Relaxed structures from a DFT study of the etch step *MoCl + *Cl → MoCl2(g) (the Mo is an adatom, and takes Cl from the terrace) on Mo(110) with 0.9 Cl per nm² on its terrace

They can include metastable forms and reference structures, such as a clean host or a free molecule. Learned potentials proposed many of the starting structures, and made any amorphous part.

A slab (2 Cl and 65 Mo atoms), relaxed in r2SCAN+rVV10 with the first 32 atoms held:
67
Lattice="10.8912 0 0 -3.6304 10.2683 0 0 0 22.5" pbc="T T F"
Mo 0.908 1.284 6
Mo 3.63 1.284 6
Mo 6.353 1.284 6
Mo 9.076 1.284 6
Mo 0 3.851 6
Mo 2.723 3.851 6
Mo 5.446 3.851 6
Mo 8.168 3.851 6
Mo -0.908 6.418 6
Mo 1.815 6.418 6
Mo 4.538 6.418 6
Mo 7.261 6.418 6
Mo -1.815 8.985 6
Mo 0.908 8.985 6
Mo 3.63 8.985 6
Mo 6.353 8.985 6
Mo 0 0 8.223
Mo 2.723 0 8.223
Mo 5.446 0 8.223
Mo 8.168 0 8.223
Mo -0.908 2.567 8.223
Mo 1.815 2.567 8.223
Mo 4.538 2.567 8.223
Mo 7.261 2.567 8.223
Mo -1.815 5.134 8.223
Mo 0.908 5.134 8.223
Mo 3.63 5.134 8.223
Mo 6.353 5.134 8.223
Mo -2.723 7.701 8.223
Mo 0 7.701 8.223
Mo 2.723 7.701 8.223
Mo 5.446 7.701 8.223
Mo 3.607 1.263 10.418
Mo 6.342 1.269 10.437
Mo 9.056 1.281 10.445
Mo 5.44 3.849 10.416
Mo 7.277 6.45 10.422
Mo 0.908 8.979 10.445
Mo 6.362 8.996 10.448
Mo 0.891 1.296 10.475
Mo 0.006 3.848 10.472
Mo 2.714 3.838 10.466
Mo 8.178 3.851 10.457
Mo -0.893 6.414 10.455
Mo 1.832 6.424 10.46
Mo 4.54 6.427 10.475
Mo -1.814 8.987 10.452
Mo 3.639 8.979 10.47
Mo 2.72 0.014 12.556
Mo 8.168 0.028 12.581
Mo 1.856 2.521 12.636
Mo 4.547 2.571 12.597
Mo 9.966 2.572 12.642
Mo 0.886 5.149 12.616
Mo 6.397 5.115 12.589
Mo 9.038 5.16 12.602
Mo 0.006 7.674 12.588
Mo 8.146 7.691 12.564
Mo 2.645 7.76 12.624
Mo 1.844 10.249 12.593
Mo 7.254 10.251 12.579
Mo 7.277 2.55 12.675
Mo 3.699 5.134 12.713
Mo 5.449 7.692 12.651
Mo 5.56 3.758 14.389
Cl 0.54 3.485 14.546
Cl 3.899 6.941 14.583

A slab (2 Cl and 65 Mo atoms), relaxed in r2SCAN+rVV10 with the first 32 atoms held:
67
Lattice="10.8912 0 0 -3.6304 10.2683 0 0 0 22.5" pbc="T T F"
Mo 0.908 1.284 6
Mo 3.63 1.284 6
Mo 6.353 1.284 6
Mo 9.076 1.284 6
Mo 0 3.851 6
Mo 2.723 3.851 6
Mo 5.446 3.851 6
Mo 8.168 3.851 6
Mo -0.908 6.418 6
Mo 1.815 6.418 6
Mo 4.538 6.418 6
Mo 7.261 6.418 6
Mo -1.815 8.985 6
Mo 0.908 8.985 6
Mo 3.63 8.985 6
Mo 6.353 8.985 6
Mo 0 0 8.223
Mo 2.723 0 8.223
Mo 5.446 0 8.223
Mo 8.168 0 8.223
Mo -0.908 2.567 8.223
Mo 1.815 2.567 8.223
Mo 4.538 2.567 8.223
Mo 7.261 2.567 8.223
Mo -1.815 5.134 8.223
Mo 0.908 5.134 8.223
Mo 3.63 5.134 8.223
Mo 6.353 5.134 8.223
Mo -2.723 7.701 8.223
Mo 0 7.701 8.223
Mo 2.723 7.701 8.223
Mo 5.446 7.701 8.223
Mo 2.717 3.827 10.432
Mo 8.142 3.851 10.444
Mo 4.525 6.408 10.436
Mo 7.271 6.42 10.448
Mo 0.916 8.998 10.443
Mo 3.643 8.995 10.447
Mo 6.377 9.014 10.415
Mo 0.912 1.291 10.454
Mo 3.638 1.272 10.452
Mo 6.352 1.282 10.464
Mo 9.071 1.294 10.457
Mo 5.434 3.85 10.473
Mo -0.02 3.86 10.469
Mo -0.907 6.42 10.467
Mo 1.799 6.398 10.454
Mo -1.801 8.982 10.46
Mo 5.437 0.01 12.605
Mo 7.31 2.541 12.579
Mo 9.979 2.54 12.581
Mo 1.788 2.578 12.56
Mo 4.56 2.56 12.624
Mo 0.945 5.069 12.621
Mo 3.569 5.16 12.648
Mo 8.986 5.156 12.634
Mo -0.029 7.726 12.639
Mo 5.479 7.733 12.571
Mo 8.135 7.751 12.609
Mo -3.624 10.262 12.564
Mo -0.895 10.254 12.59
Mo 4.502 10.256 12.628
Mo 6.395 5.142 12.682
Mo 2.707 7.719 12.652
Mo 4.268 6.795 14.417
Cl -0.405 6.025 14.517
Cl 4.876 4.29 14.701

A slab (2 Cl and 65 Mo atoms), relaxed in r2SCAN+rVV10 with the first 32 atoms held:
67
Lattice="10.8912 0 0 -3.6304 10.2683 0 0 0 22.5" pbc="T T F"
Mo 0.908 1.284 6
Mo 3.63 1.284 6
Mo 6.353 1.284 6
Mo 9.076 1.284 6
Mo 0 3.851 6
Mo 2.723 3.851 6
Mo 5.446 3.851 6
Mo 8.168 3.851 6
Mo -0.908 6.418 6
Mo 1.815 6.418 6
Mo 4.538 6.418 6
Mo 7.261 6.418 6
Mo -1.815 8.985 6
Mo 0.908 8.985 6
Mo 3.63 8.985 6
Mo 6.353 8.985 6
Mo 0 0 8.223
Mo 2.723 0 8.223
Mo 5.446 0 8.223
Mo 8.168 0 8.223
Mo -0.908 2.567 8.223
Mo 1.815 2.567 8.223
Mo 4.538 2.567 8.223
Mo 7.261 2.567 8.223
Mo -1.815 5.134 8.223
Mo 0.908 5.134 8.223
Mo 3.63 5.134 8.223
Mo 6.353 5.134 8.223
Mo -2.723 7.701 8.223
Mo 0 7.701 8.223
Mo 2.723 7.701 8.223
Mo 5.446 7.701 8.223
Mo 3.636 1.271 10.441
Mo 9.054 1.286 10.436
Mo 2.708 3.824 10.446
Mo 1.81 6.414 10.429
Mo 4.527 6.407 10.44
Mo 7.27 6.424 10.438
Mo 6.377 9.02 10.422
Mo 0.901 1.295 10.476
Mo 6.348 1.282 10.458
Mo 5.435 3.848 10.468
Mo -0.008 3.851 10.47
Mo 8.158 3.852 10.458
Mo -0.905 6.419 10.453
Mo -1.805 8.986 10.45
Mo 0.915 8.983 10.456
Mo 3.644 8.992 10.453
Mo 5.43 0.02 12.596
Mo 1.877 2.514 12.588
Mo 7.332 2.544 12.577
Mo 4.559 2.573 12.633
Mo 9.948 2.576 12.632
Mo 0.863 5.165 12.619
Mo 3.572 5.166 12.623
Mo 8.955 5.175 12.597
Mo -2.685 7.693 12.614
Mo -0.015 7.687 12.604
Mo 5.483 7.748 12.574
Mo 7.256 10.248 12.552
Mo -0.907 10.262 12.587
Mo 4.521 10.255 12.626
Mo 6.357 5.147 12.698
Mo 2.692 7.692 12.672
Mo 4.289 6.776 14.402
Cl 0.564 3.438 14.511
Cl 4.85 4.265 14.707

A molecule (2 Cl and 1 Mo atoms, net moment 4 μB), relaxed in r2SCAN+rVV10:
3
pbc="F F F"
Mo -0.002 -0.025 -0.655
Cl 2.039 0.026 0.32
Cl -2.036 -0.001 0.335

A slab (2 Cl and 65 Mo atoms), relaxed in r2SCAN+rVV10 with the first 32 atoms held:
67
Lattice="10.8912 0 0 -3.6304 10.2683 0 0 0 22.5" pbc="T T F"
Mo 0.908 1.284 6
Mo 3.63 1.284 6
Mo 6.353 1.284 6
Mo 9.076 1.284 6
Mo 0 3.851 6
Mo 2.723 3.851 6
Mo 5.446 3.851 6
Mo 8.168 3.851 6
Mo -0.908 6.418 6
Mo 1.815 6.418 6
Mo 4.538 6.418 6
Mo 7.261 6.418 6
Mo -1.815 8.985 6
Mo 0.908 8.985 6
Mo 3.63 8.985 6
Mo 6.353 8.985 6
Mo 0 0 8.223
Mo 2.723 0 8.223
Mo 5.446 0 8.223
Mo 8.168 0 8.223
Mo -0.908 2.567 8.223
Mo 1.815 2.567 8.223
Mo 4.538 2.567 8.223
Mo 7.261 2.567 8.223
Mo -1.815 5.134 8.223
Mo 0.908 5.134 8.223
Mo 3.63 5.134 8.223
Mo 6.353 5.134 8.223
Mo -2.723 7.701 8.223
Mo 0 7.701 8.223
Mo 2.723 7.701 8.223
Mo 5.446 7.701 8.223
Mo 3.633 1.278 10.45
Mo 6.353 1.292 10.449
Mo -0.013 3.843 10.447
Mo 2.703 3.833 10.44
Mo 3.656 9.018 10.408
Mo 6.359 8.994 10.444
Mo 0.912 1.278 10.461
Mo 9.083 1.295 10.463
Mo 5.453 3.854 10.451
Mo 8.159 3.861 10.461
Mo -0.901 6.412 10.472
Mo 1.807 6.395 10.455
Mo 4.536 6.435 10.458
Mo 7.244 6.423 10.465
Mo -1.812 8.974 10.453
Mo 0.907 8.99 10.452
Mo 5.431 0.037 12.614
Mo 4.548 2.517 12.583
Mo -0.9 2.565 12.565
Mo 1.813 2.562 12.584
Mo 7.25 2.571 12.593
Mo 3.64 5.064 12.649
Mo 6.384 5.092 12.64
Mo 9.047 5.155 12.583
Mo 5.427 7.71 12.647
Mo 8.143 7.715 12.573
Mo 2.702 7.786 12.571
Mo -0.901 10.228 12.592
Mo 4.526 10.262 12.557
Mo 7.254 10.256 12.586
Mo 0.986 5.107 12.695
Mo -0.061 7.732 12.675
Mo 2.488 6.369 14.466
Cl 5.017 6.094 14.709
Cl 0.078 6.246 14.83

A slab (2 Cl and 65 Mo atoms), relaxed in r2SCAN+rVV10 with the first 32 atoms held:
67
Lattice="10.8912 0 0 -3.6304 10.2683 0 0 0 22.5" pbc="T T F"
Mo 0.908 1.284 6
Mo 3.63 1.284 6
Mo 6.353 1.284 6
Mo 9.076 1.284 6
Mo 0 3.851 6
Mo 2.723 3.851 6
Mo 5.446 3.851 6
Mo 8.168 3.851 6
Mo -0.908 6.418 6
Mo 1.815 6.418 6
Mo 4.538 6.418 6
Mo 7.261 6.418 6
Mo -1.815 8.985 6
Mo 0.908 8.985 6
Mo 3.63 8.985 6
Mo 6.353 8.985 6
Mo 0 0 8.223
Mo 2.723 0 8.223
Mo 5.446 0 8.223
Mo 8.168 0 8.223
Mo -0.908 2.567 8.223
Mo 1.815 2.567 8.223
Mo 4.538 2.567 8.223
Mo 7.261 2.567 8.223
Mo -1.815 5.134 8.223
Mo 0.908 5.134 8.223
Mo 3.63 5.134 8.223
Mo 6.353 5.134 8.223
Mo -2.723 7.701 8.223
Mo 0 7.701 8.223
Mo 2.723 7.701 8.223
Mo 5.446 7.701 8.223
Mo 0.902 1.275 10.444
Mo 3.605 1.251 10.408
Mo 4.558 6.435 10.439
Mo 7.274 6.426 10.448
Mo 0.908 8.978 10.449
Mo 3.628 8.99 10.45
Mo 6.354 1.279 10.452
Mo 9.073 1.294 10.453
Mo 0.017 3.846 10.464
Mo 2.725 3.833 10.458
Mo 5.454 3.874 10.455
Mo 8.162 3.857 10.473
Mo -0.899 6.408 10.46
Mo 1.807 6.415 10.451
Mo -1.822 8.974 10.463
Mo 6.349 8.991 10.461
Mo 0.006 0.012 12.586
Mo 2.735 0.006 12.558
Mo 8.161 0.04 12.592
Mo 4.559 2.483 12.57
Mo -0.882 2.553 12.572
Mo 1.834 2.558 12.647
Mo -1.786 5.114 12.583
Mo 0.876 5.177 12.639
Mo 3.621 5.205 12.648
Mo 0.01 7.697 12.594
Mo 5.447 7.707 12.584
Mo 8.161 7.704 12.565
Mo 2.712 7.75 12.583
Mo 1.829 10.231 12.613
Mo 7.321 2.536 12.675
Mo 6.275 5.163 12.696
Mo 4.771 3.9 14.466
Cl 2.242 4.175 14.709
Cl 7.181 4.019 14.831

A slab (2 Cl and 65 Mo atoms), relaxed in r2SCAN+rVV10 with the first 32 atoms held:
67
Lattice="10.8912 0 0 -3.6304 10.2683 0 0 0 22.5" pbc="T T F"
Mo 0.908 1.284 6
Mo 3.63 1.284 6
Mo 6.353 1.284 6
Mo 9.076 1.284 6
Mo 0 3.851 6
Mo 2.723 3.851 6
Mo 5.446 3.851 6
Mo 8.168 3.851 6
Mo -0.908 6.418 6
Mo 1.815 6.418 6
Mo 4.538 6.418 6
Mo 7.261 6.418 6
Mo -1.815 8.985 6
Mo 0.908 8.985 6
Mo 3.63 8.985 6
Mo 6.353 8.985 6
Mo 0 0 8.223
Mo 2.723 0 8.223
Mo 5.446 0 8.223
Mo 8.168 0 8.223
Mo -0.908 2.567 8.223
Mo 1.815 2.567 8.223
Mo 4.538 2.567 8.223
Mo 7.261 2.567 8.223
Mo -1.815 5.134 8.223
Mo 0.908 5.134 8.223
Mo 3.63 5.134 8.223
Mo 6.353 5.134 8.223
Mo -2.723 7.701 8.223
Mo 0 7.701 8.223
Mo 2.723 7.701 8.223
Mo 5.446 7.701 8.223
Mo -0.015 3.829 10.417
Mo 1.815 6.418 10.449
Mo 3.645 9.006 10.418
Mo 0.912 1.285 10.46
Mo 3.63 1.284 10.456
Mo 6.348 1.283 10.46
Mo 9.076 1.284 10.461
Mo 2.714 3.853 10.461
Mo 5.441 3.854 10.454
Mo 8.168 3.855 10.46
Mo -0.902 6.411 10.461
Mo 4.532 6.426 10.462
Mo 7.261 6.418 10.455
Mo -1.81 8.981 10.454
Mo 0.917 8.982 10.462
Mo 6.354 8.98 10.46
Mo 0 0.001 12.589
Mo 2.719 0.003 12.582
Mo 5.446 0.011 12.59
Mo -0.904 2.572 12.571
Mo 1.814 2.558 12.59
Mo 4.542 2.566 12.583
Mo 7.262 2.566 12.59
Mo 0.908 5.135 12.628
Mo 6.357 5.132 12.582
Mo 9.068 5.13 12.59
Mo 2.723 7.702 12.631
Mo 5.455 7.705 12.59
Mo 8.166 7.705 12.582
Mo 4.534 10.263 12.57
Mo 3.691 5.092 12.699
Mo -0.06 7.745 12.699
Mo 1.815 6.417 14.527
Cl 3.667 5.104 15.23
Cl -0.043 7.722 15.23
